Relaxed structures: I4/mcm Mo2B(101) on Pm-3m LuMg(100)

4 cells of Mo2B(101) on 6 of LuMg(100), with [10-1] along [010]; the film is strained by +1.7% and +0.6% in the plane and −0.7% along its normal. The learned potential PET-MAD placed the film on the substrate, for up to three pairs of terminations. DFT then relaxed up to 6 Å on each side of the interface, with the rest of the substrate held and the rest of the film rigid, and the same atoms of each slab alone.

The interface (28 B, 24 Lu, 24 Mg and 56 Mo atoms), relaxed in r2SCAN+rVV10:
132
Lattice="7.4193 0 0 0 11.129 0 0 0 40.32" pbc="T T F"
Mg 1.855 1.851 7.27
Mg 5.565 1.851 7.27
Mg 1.855 5.561 7.27
Mg 5.565 5.561 7.27
Mg 1.855 9.27 7.27
Mg 5.565 9.27 7.27
Lu 0.001 -0.001 9.17
Lu 3.711 -0.001 9.17
Lu 0.001 3.709 9.17
Lu 3.711 3.709 9.17
Lu 0.001 7.418 9.17
Lu 3.711 7.418 9.17
Mg 1.857 1.853 11.019
Mg 5.566 1.853 11.019
Mg 1.857 5.562 11.019
Mg 5.566 5.562 11.019
Mg 1.857 9.272 11.019
Mg 5.566 9.272 11.019
Lu 0 0 12.834
Lu 3.71 0 12.834
Lu 0 3.71 12.834
Lu 3.71 3.71 12.834
Lu 0 7.419 12.834
Lu 3.71 7.419 12.834
Mg 1.855 1.855 14.689
Mg 5.564 1.855 14.689
Mg 1.855 5.564 14.689
Mg 5.564 5.564 14.689
Mg 1.855 9.274 14.689
Mg 5.564 9.274 14.689
Lu 7.388 7.393 16.491
Lu 3.735 7.463 16.512
Lu 7.408 0.061 16.565
Lu 0.045 3.635 16.604
Lu 3.658 3.703 16.554
Lu 3.721 11.087 16.58
Mg 5.576 5.507 18.306
Mg 1.878 5.7 18.346
Mg 1.696 9.199 18.38
Mg 5.695 9.257 18.431
Mg 2.039 1.738 18.588
Mg 5.377 1.926 18.56
Lu 0.203 3.845 20.127
Lu 3.823 7.436 20.067
Lu 7.288 0.096 20.226
Lu 3.598 3.924 20.482
Lu 7.338 7.286 20.509
Lu 3.576 10.558 20.542
Mo 5.802 9.285 22.045
Mo 2.009 1.097 22.105
Mo 2.131 6.346 22.114
Mo 5.832 3.64 22.238
B 0.011 5.402 22.405
B 3.728 8.236 22.448
Mo 5.182 6.322 22.543
Mo 1.465 9.141 22.469
Mo 5.171 0.796 22.599
B 3.759 2.631 22.586
B 0.057 10.962 22.605
Mo 1.474 3.556 22.709
Mo 7.298 1.752 23.837
Mo 3.664 4.566 23.813
Mo 7.372 7.331 23.764
Mo 3.608 10.13 23.793
B 5.042 8.227 23.914
B 1.356 5.454 24.037
B 1.319 10.98 23.969
B 5.012 2.642 24.07
Mo 6.676 4.495 24.447
Mo 2.966 7.265 24.415
Mo 6.654 9.996 24.443
Mo 2.942 1.658 24.456
Mo 5.235 0.844 25.596
Mo 1.526 3.63 25.601
Mo 5.232 6.421 25.577
Mo 1.534 9.194 25.573
B 6.805 2.656 25.965
B 3.089 5.443 25.95
B 6.822 8.206 25.955
B 3.112 10.986 25.974
Mo 4.565 9.138 26.126
Mo 0.844 0.796 26.154
Mo 4.549 3.595 26.169
Mo 0.843 6.377 26.156
Mo 3.066 1.707 27.389
Mo 6.776 4.49 27.389
Mo 3.066 7.272 27.389
Mo 6.776 10.054 27.389
B 0.871 2.655 27.678
B 4.58 5.437 27.678
B 0.871 8.219 27.678
B 4.58 11.001 27.678
Mo 6.092 1.712 27.964
Mo 2.382 4.494 27.964
Mo 6.092 7.277 27.964
Mo 2.382 10.059 27.964
Mo 0.917 0.792 29.174
Mo 4.627 3.574 29.174
Mo 0.917 6.356 29.174
Mo 4.627 9.138 29.174
B 2.353 2.642 29.388
B 6.063 5.424 29.388
B 2.353 8.206 29.388
B 6.063 10.989 29.388
Mo 3.922 0.836 29.768
Mo 0.212 3.618 29.768
Mo 3.922 6.4 29.768
Mo 0.212 9.182 29.768
Mo 6.262 1.652 30.925
Mo 2.552 4.434 30.925
Mo 6.262 7.216 30.925
Mo 2.552 9.998 30.925
B 4.162 2.623 31.342
B 0.453 5.405 31.342
B 4.162 8.187 31.342
B 0.453 10.969 31.342
Mo 1.823 1.765 31.557
Mo 5.533 4.547 31.557
Mo 1.823 7.329 31.557
Mo 5.533 10.111 31.557
Mo 4.014 0.77 32.704
Mo 0.304 3.552 32.704
Mo 4.014 6.334 32.704
Mo 0.304 9.117 32.704
B 5.391 2.62 32.859
B 1.681 5.403 32.859
B 5.391 8.185 32.859
B 1.681 10.967 32.859
Mo 7.029 0.933 33.15
Mo 3.319 3.715 33.15
Mo 7.029 6.497 33.15
Mo 3.319 9.28 33.15

The strained slab of I4/mcm Mo2B(101) alone (28 B and 56 Mo atoms), relaxed in r2SCAN+rVV10:
84
Lattice="7.4193 0 0 0 11.129 0 0 0 24" pbc="T T F"
Mo 2.197 0.849 6.523
Mo 5.907 3.631 6.523
Mo 2.197 6.413 6.523
Mo 5.906 9.195 6.523
B 3.814 2.596 6.799
B 0.105 5.378 6.799
B 3.814 8.161 6.799
B 0.105 10.943 6.799
Mo 5.204 0.775 6.999
Mo 1.494 3.557 6.999
Mo 5.204 6.339 6.999
Mo 1.495 9.122 6.999
Mo 7.369 1.723 8.091
Mo 3.66 4.505 8.091
Mo 7.37 7.287 8.091
Mo 3.66 10.069 8.091
B 5.054 2.605 8.365
B 1.344 5.387 8.365
B 5.054 8.17 8.365
B 1.344 10.952 8.365
Mo 2.95 1.638 8.746
Mo 6.659 4.421 8.746
Mo 2.95 7.203 8.746
Mo 6.66 9.985 8.746
Mo 5.224 0.799 9.915
Mo 1.515 3.581 9.915
Mo 5.224 6.363 9.915
Mo 1.515 9.145 9.915
B 6.776 2.611 10.254
B 3.066 5.393 10.254
B 6.775 8.175 10.254
B 3.066 10.957 10.254
Mo 0.831 0.776 10.482
Mo 4.541 3.558 10.482
Mo 0.831 6.341 10.482
Mo 4.541 9.123 10.482
Mo 3.068 1.669 11.713
Mo 6.778 4.451 11.713
Mo 3.068 7.233 11.713
Mo 6.778 10.015 11.713
B 0.873 2.616 12.002
B 4.583 5.398 12.002
B 0.873 8.18 12.002
B 4.583 10.963 12.002
Mo 6.094 1.673 12.288
Mo 2.384 4.456 12.288
Mo 6.094 7.238 12.288
Mo 2.384 10.02 12.288
Mo 0.919 0.753 13.498
Mo 4.629 3.535 13.498
Mo 0.919 6.317 13.498
Mo 4.629 9.1 13.498
B 2.355 2.603 13.712
B 6.065 5.385 13.712
B 2.355 8.168 13.712
B 6.065 10.95 13.712
Mo 3.924 0.797 14.092
Mo 0.214 3.579 14.092
Mo 3.924 6.361 14.092
Mo 0.214 9.144 14.092
Mo 6.264 1.613 15.249
Mo 2.554 4.395 15.249
Mo 6.264 7.178 15.249
Mo 2.554 9.96 15.249
B 4.164 2.584 15.665
B 0.455 5.366 15.665
B 4.164 8.148 15.665
B 0.455 10.931 15.665
Mo 1.825 1.726 15.881
Mo 5.535 4.508 15.881
Mo 1.825 7.29 15.881
Mo 5.535 10.073 15.881
Mo 4.016 0.731 17.028
Mo 0.307 3.513 17.028
Mo 4.016 6.295 17.028
Mo 0.307 9.078 17.028
B 5.393 2.582 17.183
B 1.683 5.364 17.183
B 5.393 8.146 17.183
B 1.683 10.928 17.183
Mo 7.031 0.894 17.474
Mo 3.321 3.676 17.474
Mo 7.031 6.458 17.474
Mo 3.321 9.241 17.474

The interface (28 B, 24 Lu, 24 Mg and 56 Mo atoms), relaxed in r2SCAN+rVV10:
132
Lattice="7.4193 0 0 0 11.129 0 0 0 38.4" pbc="T T F"
Lu 0.003 0.003 6.569
Lu 3.713 0.003 6.569
Lu 0.003 3.712 6.569
Lu 3.713 3.712 6.569
Lu 0.003 7.422 6.569
Lu 3.713 7.422 6.569
Mg 1.857 1.858 8.393
Mg 5.567 1.858 8.393
Mg 1.857 5.568 8.393
Mg 5.567 5.568 8.393
Mg 1.857 9.277 8.393
Mg 5.567 9.277 8.393
Lu 3.707 0.002 10.219
Lu 7.417 0.002 10.219
Lu 3.707 3.712 10.219
Lu 7.417 3.712 10.219
Lu 3.707 7.421 10.219
Lu 7.417 7.421 10.219
Mg 1.855 1.855 12.045
Mg 5.564 1.855 12.045
Mg 1.855 5.564 12.045
Mg 5.564 5.564 12.045
Mg 1.855 9.274 12.045
Mg 5.564 9.274 12.045
Lu 0 0 13.9
Lu 3.71 0 13.9
Lu 0 3.71 13.9
Lu 3.71 3.71 13.9
Lu 0 7.419 13.9
Lu 3.71 7.419 13.9
Mg 5.522 1.796 15.642
Mg 1.919 1.909 15.654
Mg 1.874 9.099 15.811
Mg 1.858 5.625 15.857
Mg 5.529 5.726 15.89
Mg 5.572 9.157 15.857
Lu 0.144 0.125 17.317
Lu 3.789 3.646 17.436
Lu 7.294 3.572 17.526
Lu 3.654 11.02 17.474
Lu 0.03 7.411 17.892
Lu 3.436 7.431 18.384
Mg 2.032 1.892 19.114
Mg 5.865 9.768 19.135
Mg 5.547 5.344 19.243
Mg 5.483 1.625 19.432
Mg 1.799 4.766 19.511
Mg 1.71 9.756 19.583
Mo 3.998 3.541 20.843
Mo 0.281 0.685 20.885
Mo 0.196 6.426 20.883
Mo 4.056 8.954 20.955
B 1.966 7.989 21.216
Mo 3.355 0.566 21.34
B 1.938 2.448 21.331
Mo 7.055 3.371 21.296
B 5.631 10.785 21.282
B 5.664 5.215 21.441
Mo 3.373 6.144 21.403
Mo 7.068 8.912 21.456
Mo 5.51 1.567 22.554
Mo 1.783 4.349 22.575
Mo 5.505 7.118 22.638
Mo 1.835 9.908 22.571
B 3.196 2.445 22.724
B 6.926 5.205 22.771
B 3.211 8.002 22.815
B 6.919 10.802 22.783
Mo 1.116 1.465 23.198
Mo 4.817 4.223 23.232
Mo 1.138 7.036 23.189
Mo 4.831 9.829 23.215
Mo 3.397 0.647 24.359
Mo 7.114 3.424 24.359
Mo 3.405 6.194 24.376
Mo 7.116 8.982 24.374
B 4.993 2.423 24.741
B 1.272 5.221 24.733
B 1.271 10.78 24.727
B 4.978 8.007 24.75
Mo 6.437 0.588 24.928
Mo 2.726 3.367 24.916
Mo 6.444 6.146 24.938
Mo 2.718 8.937 24.94
Mo 1.235 1.494 26.167
Mo 4.945 4.276 26.167
Mo 1.235 7.059 26.167
Mo 4.945 9.841 26.167
B 6.459 2.441 26.456
B 2.75 5.223 26.456
B 6.459 8.006 26.456
B 2.75 10.788 26.456
Mo 4.261 1.499 26.742
Mo 0.551 4.281 26.742
Mo 4.261 7.063 26.742
Mo 0.551 9.845 26.742
Mo 6.505 0.578 27.952
Mo 2.796 3.361 27.952
Mo 6.505 6.143 27.952
Mo 2.796 8.925 27.952
B 0.522 2.428 28.165
B 4.232 5.211 28.165
B 0.522 7.993 28.165
B 4.232 10.775 28.165
Mo 2.091 0.622 28.546
Mo 5.801 3.405 28.546
Mo 2.091 6.187 28.546
Mo 5.801 8.969 28.546
Mo 4.431 1.438 29.703
Mo 0.721 4.221 29.703
Mo 4.431 7.003 29.703
Mo 0.721 9.785 29.703
B 2.332 2.409 30.119
B 6.041 5.191 30.119
B 2.332 7.974 30.119
B 6.041 10.756 30.119
Mo 7.411 1.551 30.335
Mo 3.702 4.334 30.335
Mo 7.411 7.116 30.335
Mo 3.702 9.898 30.335
Mo 2.183 0.556 31.482
Mo 5.893 3.339 31.482
Mo 2.183 6.121 31.482
Mo 5.893 8.903 31.482
B 3.56 2.407 31.637
B 7.269 5.189 31.637
B 3.56 7.972 31.637
B 7.269 10.754 31.637
Mo 5.198 0.72 31.928
Mo 1.488 3.502 31.928
Mo 5.198 6.284 31.928
Mo 1.488 9.066 31.928
